Relaxed crystal structures

GeSe2 (Ibam), relaxed in HSE06+D3:
{"group": "Ibam", "cell": {"a": 9.049, "b": 5.965, "c": 6.08}, "sites": [["Ge", "4a", 0, 0, 0.25], ["Se", "8j", 0.1322, 0.2262, 0]]}

GeSe2 (I41/a), relaxed in HSE06+D3:
{"group": "I4_1/a", "origin": 2, "cell": {"a": 6.126, "c": 17.387}, "sites": [["Ge", "8e", 0, 0.25, 0.0029], ["Se", "16f", 0.2184, -0.0065, 0.0688]]}

GeSe2 (I41/acd), relaxed in HSE06+D3:
{"group": "I4_1/acd", "origin": 2, "cell": {"a": 11.261, "c": 6.197}, "sites": [["Ge", "8a", 0, 0.25, 0.375], ["Se", "16f", 0.1116, 0.3616, 0.125]]}

GeSe2 (I41/a), relaxed in HSE06+D3:
{"group": "I4_1/a", "origin": 2, "cell": {"a": 6.103, "c": 35.185}, "sites": [["Ge", "8e", 0, 0.25, 0.0639], ["Ge", "8e", 0.5, 0.25, 0.0624], ["Se", "16f", 0.254, 0.4696, 0.0973], ["Se", "16f", 0.2469, 0.0282, 0.0295]]}

GeSe2 (I41/a), relaxed in r2SCAN+rVV10:
{"group": "I4_1/a", "origin": 2, "cell": {"a": 6.172, "c": 36.245}, "sites": [["Ge", "8e", 0, 0.25, 0.0638], ["Ge", "8e", 0.5, 0.25, 0.0625], ["Se", "16f", 0.2535, 0.4653, 0.0968], ["Se", "16f", 0.2472, 0.032, 0.0301]]}

GeSe3 (Pbcm), relaxed in HSE06+D3:
{"group": "Pbcm", "cell": {"a": 4.472, "b": 13.157, "c": 7.252}, "sites": [["Ge", "4c", -0.0049, 0.25, 0], ["Se", "4d", 0.2607, 0.3214, 0.25], ["Se", "8e", 0.733, 0.1017, 0.0887]]}

GeSe2 (C2/c), relaxed in HSE06+D3:
{"group": "C2/c", "cell": {"a": 7.931, "b": 9.238, "c": 6.104, "beta": 132.67}, "sites": [["Ge", "4e", 0, -0.0019, 0.25], ["Se", "8f", 0.2296, 0.1301, 0.2046]]}

GeSe2 (I41/acd), relaxed in HSE06+D3:
{"group": "I4_1/acd", "origin": 2, "cell": {"a": 11.083, "c": 20.244}, "sites": [["Ge", "32g", 0.1047, 0.124, 0.312], ["Se", "16d", 0, 0.25, 0.2378], ["Se", "16e", 0.2345, 0, 0.25], ["Se", "32g", 0.2507, 0.2278, 0.375]]}
